Relaxed surfaces of FeNiAs4 (P2/m)

Miller indices refer to the conventional cell with roughly a = 5.1 Å, b = 3.1 Å, c = 5.9 Å, beta = 90.2°. A slab's termination, or an adsorbate's site, needn't be the most stable one. Unless it was free, the lattice is the bulk crystal's, which may come from another functional.

A (110) slab (32 As, 8 Fe and 8 Ni atoms), relaxed in r2SCAN:
48
Lattice="5.9768 0 0 -0.0293 11.7846 0 0 0 23.1922" pbc="T T F"
As 0.585 3.766 7.161
As 3.551 5.091 7.189
As 0.57 9.658 7.161
As 3.536 10.984 7.189
Ni 4.449 2.999 7.768
Fe 1.448 5.844 7.773
Ni 4.434 8.891 7.768
Fe 1.433 11.737 7.773
As 2.299 2.187 7.892
As 2.284 8.079 7.892
As 5.265 0.784 7.991
As 5.251 6.677 7.991
As 5.212 3.772 9.777
As 2.194 5.092 9.832
As 5.197 9.664 9.777
As 2.179 10.984 9.832
Fe 0.015 0.009 10.242
Ni 3.026 2.937 10.229
Fe 0 5.901 10.242
Ni 3.011 8.829 10.229
As 0.843 2.146 10.718
As 0.829 8.038 10.718
As 3.835 0.793 10.769
As 3.821 6.685 10.769
As 0.461 5.096 12.423
As 0.446 10.988 12.423
As 3.453 3.742 12.475
As 3.438 9.634 12.475
Fe 4.281 5.879 12.95
Fe 4.267 11.772 12.95
Ni 1.27 2.951 12.963
Ni 1.255 8.844 12.963
As 2.102 0.796 13.361
As 5.061 2.116 13.415
As 2.088 6.688 13.361
As 5.046 8.009 13.415
As 5.008 5.104 15.202
As 4.993 10.996 15.202
As 1.997 3.701 15.3
As 1.983 9.594 15.3
Fe 2.848 0.044 15.42
Ni 5.824 2.889 15.424
Fe 2.834 5.936 15.42
Ni 5.809 8.781 15.424
As 0.746 0.797 16.003
As 3.711 2.122 16.032
As 0.731 6.689 16.003
As 3.697 8.014 16.032

A (110) slab with H added as an adsorbate (64 As, 16 Fe, 1 H and 16 Ni atoms, net moment 0.1 μB), relaxed in r2SCAN with the first 48 atoms held:
97
Lattice="-11.9535 0 0 -5.9475 -11.7846 0 0 0 23.1922" pbc="T T F"
As -11.339 -8.019 5.911
As -5.363 -8.019 5.911
As -14.35 -6.693 5.939
As -8.374 -6.693 5.939
As -11.354 -2.126 5.911
As -5.377 -2.126 5.911
As -8.388 -0.801 5.939
As -2.412 -0.801 5.939
Ni -13.452 -8.786 6.518
Ni -7.475 -8.786 6.518
Fe -10.476 -5.94 6.523
Fe -4.5 -5.94 6.523
Ni -7.49 -2.893 6.518
Ni -1.513 -2.893 6.518
Fe -10.491 -0.048 6.523
Fe -4.514 -0.048 6.523
As -15.602 -9.598 6.642
As -9.626 -9.598 6.642
As -9.64 -3.706 6.642
As -3.664 -3.706 6.642
As -12.636 -11 6.741
As -6.659 -11 6.741
As -12.65 -5.108 6.741
As -6.674 -5.108 6.741
As -12.689 -8.013 8.527
As -6.712 -8.013 8.527
As -12.704 -2.121 8.527
As -6.727 -2.121 8.527
As -9.731 -6.693 8.582
As -3.754 -6.693 8.582
As -9.745 -0.8 8.582
As -3.768 -0.8 8.582
Fe -17.886 -11.776 8.992
Fe -11.91 -11.776 8.992
Ni -14.875 -8.848 8.979
Ni -8.898 -8.848 8.979
Fe -11.924 -5.884 8.992
Fe -5.947 -5.884 8.992
Ni -8.913 -2.956 8.979
Ni -2.936 -2.956 8.979
As -14.066 -10.992 9.519
As -8.089 -10.992 9.519
As -11.081 -9.638 9.468
As -5.104 -9.638 9.468
As -14.08 -5.1 9.519
As -8.104 -5.1 9.519
As -11.096 -3.746 9.468
As -5.119 -3.746 9.468
As -14.452 -8.052 11.223
As -8.478 -8.046 11.225
As -11.476 -6.692 11.174
As -5.497 -6.694 11.179
As -8.486 -2.159 11.22
As -2.512 -2.154 11.228
As -11.479 -0.796 11.188
As -5.508 -0.799 11.174
Ni -10.66 -8.834 11.716
Ni -4.684 -8.842 11.725
Fe -13.632 -5.911 11.705
Fe -7.653 -5.91 11.705
Ni -10.676 -2.944 11.72
Ni -4.698 -2.943 11.718
Fe -7.655 -0.02 11.699
Fe -1.68 -0.014 11.718
As -15.76 -10.991 12.047
As -9.827 -10.988 12.105
As -9.847 -5.1 12.106
As -3.868 -5.098 12.11
As -12.836 -9.674 12.163
As -6.873 -9.664 12.174
As -12.863 -3.785 12.17
As -6.884 -3.783 12.169
As -12.933 -6.69 13.965
As -6.949 -6.683 13.961
As -9.97 -2.209 14.05
As -6.971 -0.792 13.953
As -1.028 -0.819 13.959
Fe -15.081 -11.746 14.141
As -15.952 -8.089 14.072
As -9.974 -8.086 14.067
As -3.997 -2.198 14.062
Fe -9.125 -11.739 14.167
Ni -12.123 -8.907 14.192
Ni -6.152 -8.89 14.213
Fe -9.125 -5.856 14.168
Fe -3.152 -5.852 14.177
Ni -12.127 -3.013 14.188
Ni -6.151 -3.011 14.185
As -17.244 -10.997 14.812
As -11.223 -10.997 14.779
As -14.242 -9.676 14.788
As -8.263 -9.664 14.789
As -11.228 -5.107 14.767
As -5.251 -5.103 14.781
As -8.26 -3.78 14.796
As -2.288 -3.779 14.803
H -17.4 -11.287 16.294
